Relaxed point defects in TiSiTe4 (Cmc21)

Each is one defect in a periodic cell, named by the atoms that it adds and removes. Nearby atoms may have rearranged, and its site needn't be the most stable one. Unless it was free, the lattice is the bulk crystal's, which may come from another functional.

Te in place of one Si atom (Si7Te33Ti8, charge +1, atomic moments summing to 0.7 μB), relaxed in r2SCAN+rVV10:
48
Lattice="5.8156 7.9415 0 3.8771 0 10.746 9.6927 -7.9415 0" pbc="T T T"
Te 13.257 1.758 0.11
Te 2.157 1.855 0.15
Te 5.836 2.012 0.279
Te 9.622 2.02 0.278
Si 5.752 -4.253 0.686
Te 3.903 -1.677 0.686
Te 7.788 -1.614 0.729
Si 3.938 3.725 0.679
Si 7.739 3.741 0.698
Te 5.848 6.302 0.681
Te 11.676 -1.634 0.756
Te 9.671 -4.434 0.891
Ti 5.828 -2.478 2.693
Ti 13.592 -2.469 2.704
Ti 7.758 5.479 2.687
Ti 9.735 -2.363 2.799
Te 3.903 -0.415 3.094
Te 7.755 -0.36 3.138
Te 15.518 -0.381 3.087
Te 11.681 -0.349 3.156
Te 5.853 3.544 3.529
Te 9.729 3.549 3.538
Te 7.788 -4.356 3.589
Te 11.685 -4.367 3.583
Te 5.799 -1.967 5.674
Te 7.735 5.956 5.676
Te 13.583 -1.991 5.753
Te 9.698 -1.946 5.752
Te 3.84 1.645 6.037
Te 15.446 1.721 6.025
Si 7.745 -3.653 6.112
Si 11.608 -3.683 6.104
Te 7.752 1.676 6.06
Te 11.6 1.699 6.054
Si 5.819 4.219 6.063
Si 9.678 4.26 6.062
Ti 11.561 -5.495 8.017
Ti 5.834 2.439 8.028
Ti 9.681 2.503 8.047
Ti 13.547 2.502 8.046
Te 3.867 0.351 8.412
Te 11.622 0.405 8.432
Te 7.786 0.368 8.45
Te 15.463 0.414 8.467
Te 13.557 -3.649 8.881
Te 9.683 -3.539 8.92
Te 7.726 4.407 8.906
Te 11.61 4.41 8.91

Te in place of one Si atom (Si7Te33Ti8, charge -3, atomic moments summing to 0.8 μB), loosely relaxed in r2SCAN+rVV10:
48
Lattice="5.8156 7.9415 0 3.8771 0 10.746 9.6927 -7.9415 0" pbc="T T T"
Te 2.234 1.696 0.059
Te 13.243 1.683 0.072
Te 5.856 2.041 0.285
Te 9.615 2.051 0.287
Si 5.797 -4.268 0.697
Te 3.931 -1.768 0.728
Si 3.904 3.692 0.67
Si 7.736 3.766 0.701
Te 5.833 6.314 0.657
Te 11.617 -1.699 0.816
Te 7.803 -1.545 0.774
Te 9.664 -4.445 0.93
Ti 5.852 -2.467 2.707
Ti 13.554 -2.47 2.709
Ti 7.758 5.473 2.691
Ti 9.705 -2.353 2.814
Te 3.888 -0.373 3.057
Te 15.495 -0.359 3.059
Te 11.651 -0.273 3.13
Te 7.719 -0.317 3.209
Te 5.823 3.561 3.504
Te 9.726 3.578 3.512
Te 11.656 -4.365 3.557
Te 7.751 -4.347 3.577
Te 5.801 -1.954 5.699
Te 7.726 5.952 5.68
Te 9.693 -1.957 5.775
Te 13.569 -1.993 5.781
Te 9.65 -6.093 5.925
Te 7.843 1.896 5.935
Te 3.869 1.628 5.971
Si 5.825 4.193 6.03
Si 9.643 4.226 6.046
Si 7.761 -3.679 6.094
Si 11.584 -3.734 6.081
Te 11.635 1.702 6.064
Ti 11.56 -5.57 7.974
Ti 5.873 2.389 7.953
Ti 9.648 2.476 8.044
Ti 13.613 2.48 8.041
Te 3.859 0.334 8.371
Te 11.619 0.387 8.432
Te 7.699 0.469 8.694
Te 15.517 0.467 8.696
Te 13.563 -3.727 8.896
Te 9.725 -3.549 8.929
Te 7.722 4.412 8.908
Te 11.627 4.383 8.889
